Relaxed structures from a DFT study of C2H5 adsorbed on Ru(0001)

They can include metastable forms and reference structures, such as a clean host or a free molecule. Learned potentials proposed many of the starting structures, and made any amorphous part.

A slab (C2H5Ru64), relaxed in rev-vdW-DF2 with the first 32 atoms held:
71
Lattice="10.8425 0 0 -5.4212 9.3898 0 0 0 22.5" pbc="T T F"
Ru 0 1.565 6
Ru 2.711 1.565 6
Ru 5.421 1.565 6
Ru 8.132 1.565 6
Ru -1.355 3.912 6
Ru 1.355 3.912 6
Ru 4.066 3.912 6
Ru 6.777 3.912 6
Ru -2.711 6.26 6
Ru 0 6.26 6
Ru 2.711 6.26 6
Ru 5.421 6.26 6
Ru -4.066 8.607 6
Ru -1.355 8.607 6
Ru 1.355 8.607 6
Ru 4.066 8.607 6
Ru 1.355 0.783 8.138
Ru 4.066 0.783 8.138
Ru 6.777 0.783 8.138
Ru 9.487 0.783 8.138
Ru 0 3.13 8.138
Ru 2.711 3.13 8.138
Ru 5.421 3.13 8.138
Ru 8.132 3.13 8.138
Ru -1.355 5.477 8.138
Ru 1.355 5.477 8.138
Ru 4.066 5.477 8.138
Ru 6.777 5.477 8.138
Ru -2.711 7.825 8.138
Ru 0 7.825 8.138
Ru 2.711 7.825 8.138
Ru 5.421 7.825 8.138
Ru 0.004 1.561 10.269
Ru 2.722 1.559 10.272
Ru 5.425 1.563 10.274
Ru 8.143 1.562 10.271
Ru -1.352 3.91 10.273
Ru 1.36 3.904 10.269
Ru 4.074 3.906 10.27
Ru 6.781 3.908 10.264
Ru -2.704 6.257 10.265
Ru 0.002 6.254 10.268
Ru 2.72 6.263 10.264
Ru 5.427 6.258 10.266
Ru -4.057 8.601 10.275
Ru -1.355 8.601 10.273
Ru 1.374 8.595 10.259
Ru 4.074 8.603 10.253
Ru 1.36 0.779 12.332
Ru 4.045 0.789 12.327
Ru 6.782 0.808 12.345
Ru 9.511 0.786 12.323
Ru -0.003 3.121 12.332
Ru 2.715 3.123 12.331
Ru 5.413 3.148 12.328
Ru 8.139 3.148 12.326
Ru 1.357 5.429 12.312
Ru -1.366 5.462 12.329
Ru 4.074 5.475 12.326
Ru 6.776 5.476 12.335
Ru -2.726 7.821 12.333
Ru 5.414 7.821 12.328
Ru 0.021 7.826 12.362
Ru 2.667 7.821 12.397
C 1.498 7.99 14.224
H 0.369 7.707 14.261
H 6.722 0.844 14.391
H 1.912 7.155 14.817
C 1.644 9.317 14.962
H 8.11 0.117 15.245
H 1.008 9.358 15.865

A slab (C2H5Ru64), relaxed in rev-vdW-DF2 with the first 32 atoms held:
71
Lattice="10.8425 0 0 -5.4212 9.3898 0 0 0 22.5" pbc="T T F"
Ru 0 1.565 6
Ru 2.711 1.565 6
Ru 5.421 1.565 6
Ru 8.132 1.565 6
Ru -1.355 3.912 6
Ru 1.355 3.912 6
Ru 4.066 3.912 6
Ru 6.777 3.912 6
Ru -2.711 6.26 6
Ru 0 6.26 6
Ru 2.711 6.26 6
Ru 5.421 6.26 6
Ru -4.066 8.607 6
Ru -1.355 8.607 6
Ru 1.355 8.607 6
Ru 4.066 8.607 6
Ru 1.355 0.783 8.138
Ru 4.066 0.783 8.138
Ru 6.777 0.783 8.138
Ru 9.487 0.783 8.138
Ru 0 3.13 8.138
Ru 2.711 3.13 8.138
Ru 5.421 3.13 8.138
Ru 8.132 3.13 8.138
Ru -1.355 5.477 8.138
Ru 1.355 5.477 8.138
Ru 4.066 5.477 8.138
Ru 6.777 5.477 8.138
Ru -2.711 7.825 8.138
Ru 0 7.825 8.138
Ru 2.711 7.825 8.138
Ru 5.421 7.825 8.138
Ru 6.777 3.912 10.243
Ru 0.019 1.554 10.259
Ru 2.714 1.561 10.27
Ru 5.436 1.563 10.268
Ru 8.132 1.568 10.269
Ru -1.357 3.911 10.269
Ru 1.372 3.911 10.278
Ru 4.073 3.903 10.274
Ru -2.702 6.249 10.268
Ru 0.009 6.251 10.267
Ru 2.715 6.258 10.273
Ru 5.433 6.258 10.274
Ru -4.06 8.606 10.27
Ru -1.345 8.601 10.267
Ru 1.368 8.604 10.267
Ru 4.076 8.594 10.278
Ru 1.397 0.759 12.329
Ru 4.07 0.78 12.33
Ru 6.75 0.762 12.33
Ru 9.479 0.78 12.348
Ru -0.002 3.138 12.348
Ru 2.739 3.126 12.333
Ru 5.431 3.126 12.328
Ru -1.351 5.511 12.33
Ru 1.368 5.486 12.333
Ru 4.071 5.474 12.333
Ru 6.785 5.471 12.328
Ru -2.706 7.823 12.33
Ru 0.006 7.822 12.33
Ru 2.709 7.81 12.333
Ru 5.439 7.802 12.333
Ru 8.193 3.095 12.378
C 9.376 2.412 14.077
H 9.55 1.276 14.243
H -0.397 2.83 14.243
H 7.597 2.41 15.347
C 8.6 2.859 15.331
H 8.483 3.951 15.346
H 9.132 2.553 16.248

A slab (C2H5Ru64), relaxed in rev-vdW-DF2 with the first 32 atoms held:
71
Lattice="10.8425 0 0 -5.4212 9.3898 0 0 0 22.5" pbc="T T F"
Ru 0 1.565 6
Ru 2.711 1.565 6
Ru 5.421 1.565 6
Ru 8.132 1.565 6
Ru -1.355 3.912 6
Ru 1.355 3.912 6
Ru 4.066 3.912 6
Ru 6.777 3.912 6
Ru -2.711 6.26 6
Ru 0 6.26 6
Ru 2.711 6.26 6
Ru 5.421 6.26 6
Ru -4.066 8.607 6
Ru -1.355 8.607 6
Ru 1.355 8.607 6
Ru 4.066 8.607 6
Ru 1.355 0.783 8.138
Ru 4.066 0.783 8.138
Ru 6.777 0.783 8.138
Ru 9.487 0.783 8.138
Ru 0 3.13 8.138
Ru 2.711 3.13 8.138
Ru 5.421 3.13 8.138
Ru 8.132 3.13 8.138
Ru -1.355 5.477 8.138
Ru 1.355 5.477 8.138
Ru 4.066 5.477 8.138
Ru 6.777 5.477 8.138
Ru -2.711 7.825 8.138
Ru 0 7.825 8.138
Ru 2.711 7.825 8.138
Ru 5.421 7.825 8.138
Ru 1.35 3.902 10.241
Ru 0.003 1.564 10.263
Ru 2.72 1.559 10.277
Ru 5.431 1.561 10.267
Ru 8.14 1.561 10.265
Ru -1.346 3.903 10.262
Ru 4.075 3.905 10.272
Ru 6.783 3.907 10.274
Ru -2.705 6.258 10.269
Ru 0.007 6.259 10.276
Ru 2.716 6.259 10.271
Ru 5.425 6.253 10.27
Ru -4.057 8.599 10.269
Ru -1.347 8.604 10.274
Ru 1.364 8.604 10.266
Ru 4.071 8.603 10.274
Ru 1.355 0.745 12.324
Ru 4.081 0.769 12.329
Ru 6.78 0.783 12.336
Ru 9.495 0.789 12.329
Ru 5.439 3.127 12.33
Ru 8.144 3.127 12.328
Ru -1.38 5.489 12.324
Ru 4.102 5.495 12.324
Ru 6.776 5.469 12.332
Ru -2.703 7.825 12.333
Ru 0.001 7.838 12.33
Ru 2.72 7.834 12.33
Ru 5.421 7.821 12.331
Ru 0.026 3.14 12.394
Ru 2.707 3.116 12.357
Ru 1.347 5.475 12.357
C 1.25 3.841 14.055
H 2.329 3.424 14.219
H 1.423 4.984 14.219
C 0.51 3.411 15.338
H 0.404 2.318 15.373
H -0.494 3.854 15.368
H 1.063 3.737 16.236

A slab (C2H5Ru64), relaxed in rev-vdW-DF2 with the first 32 atoms held:
71
Lattice="10.8425 0 0 -5.4212 9.3898 0 0 0 22.5" pbc="T T F"
Ru 0 1.565 6
Ru 2.711 1.565 6
Ru 5.421 1.565 6
Ru 8.132 1.565 6
Ru -1.355 3.912 6
Ru 1.355 3.912 6
Ru 4.066 3.912 6
Ru 6.777 3.912 6
Ru -2.711 6.26 6
Ru 0 6.26 6
Ru 2.711 6.26 6
Ru 5.421 6.26 6
Ru -4.066 8.607 6
Ru -1.355 8.607 6
Ru 1.355 8.607 6
Ru 4.066 8.607 6
Ru 1.355 0.783 8.138
Ru 4.066 0.783 8.138
Ru 6.777 0.783 8.138
Ru 9.487 0.783 8.138
Ru 0 3.13 8.138
Ru 2.711 3.13 8.138
Ru 5.421 3.13 8.138
Ru 8.132 3.13 8.138
Ru -1.355 5.477 8.138
Ru 1.355 5.477 8.138
Ru 4.066 5.477 8.138
Ru 6.777 5.477 8.138
Ru -2.711 7.825 8.138
Ru 0 7.825 8.138
Ru 2.711 7.825 8.138
Ru 5.421 7.825 8.138
Ru -1.351 3.914 10.245
Ru 0.006 1.572 10.267
Ru 2.725 1.554 10.265
Ru 5.425 1.56 10.268
Ru 8.144 1.564 10.267
Ru 1.348 3.91 10.271
Ru 4.083 3.91 10.278
Ru 6.782 3.904 10.273
Ru 0.009 6.25 10.27
Ru -2.701 6.258 10.274
Ru 2.719 6.251 10.265
Ru 5.426 6.259 10.272
Ru -4.054 8.597 10.275
Ru -1.35 8.607 10.27
Ru 1.364 8.601 10.266
Ru 4.078 8.603 10.266
Ru 4.099 0.76 12.327
Ru 6.776 0.778 12.33
Ru 9.454 0.756 12.321
Ru 2.737 3.143 12.338
Ru 5.457 3.125 12.332
Ru 8.138 3.128 12.325
Ru -1.347 5.471 12.329
Ru 1.355 5.502 12.326
Ru 4.085 5.495 12.328
Ru 6.78 5.474 12.332
Ru -2.692 7.806 12.334
Ru 0.006 7.824 12.333
Ru 2.714 7.816 12.33
Ru 5.421 7.81 12.33
Ru 1.338 0.792 12.36
Ru 0.045 3.085 12.393
C 0.86 2.206 14.218
H 1.126 1.081 14.285
H 2.924 3.147 14.357
H -0.078 2.215 14.801
C 1.961 2.978 14.937
H 1.617 3.976 15.241
H 2.333 2.432 15.822

A slab (C2H5Ru64), relaxed in rev-vdW-DF2 with the first 32 atoms held:
71
Lattice="10.8425 0 0 -5.4212 9.3898 0 0 0 22.5" pbc="T T F"
Ru 0 1.565 6
Ru 2.711 1.565 6
Ru 5.421 1.565 6
Ru 8.132 1.565 6
Ru -1.355 3.912 6
Ru 1.355 3.912 6
Ru 4.066 3.912 6
Ru 6.777 3.912 6
Ru -2.711 6.26 6
Ru 0 6.26 6
Ru 2.711 6.26 6
Ru 5.421 6.26 6
Ru -4.066 8.607 6
Ru -1.355 8.607 6
Ru 1.355 8.607 6
Ru 4.066 8.607 6
Ru 1.355 0.783 8.138
Ru 4.066 0.783 8.138
Ru 6.777 0.783 8.138
Ru 9.487 0.783 8.138
Ru 0 3.13 8.138
Ru 2.711 3.13 8.138
Ru 5.421 3.13 8.138
Ru 8.132 3.13 8.138
Ru -1.355 5.477 8.138
Ru 1.355 5.477 8.138
Ru 4.066 5.477 8.138
Ru 6.777 5.477 8.138
Ru -2.711 7.825 8.138
Ru 0 7.825 8.138
Ru 2.711 7.825 8.138
Ru 5.421 7.825 8.138
Ru 1.36 8.608 10.245
Ru 0.008 1.556 10.265
Ru 2.715 1.564 10.272
Ru 5.431 1.563 10.274
Ru 8.141 1.554 10.27
Ru -1.346 3.906 10.266
Ru 1.368 3.908 10.266
Ru 4.078 3.902 10.275
Ru 6.782 3.912 10.27
Ru 5.436 6.248 10.265
Ru -2.707 6.255 10.268
Ru 0.013 6.259 10.267
Ru 2.717 6.267 10.267
Ru -4.048 8.605 10.278
Ru -1.35 8.599 10.273
Ru 4.059 8.605 10.271
Ru 1.374 0.799 12.328
Ru 4.069 0.779 12.332
Ru 6.785 0.776 12.329
Ru 9.487 0.807 12.326
Ru 0.004 3.121 12.33
Ru 2.71 3.115 12.33
Ru 5.44 3.111 12.334
Ru 8.137 3.129 12.333
Ru -1.356 5.473 12.33
Ru 1.322 5.451 12.321
Ru 6.809 5.455 12.327
Ru -2.675 7.819 12.332
Ru 0.007 7.822 12.326
Ru 5.447 7.838 12.338
Ru 4.049 5.487 12.36
Ru 2.756 7.78 12.393
C 3.576 6.899 14.216
H 3.837 5.773 14.284
H 5.641 7.843 14.354
H 2.638 6.912 14.8
C 4.681 7.667 14.935
H 4.336 8.662 15.246
H 5.057 7.116 15.815
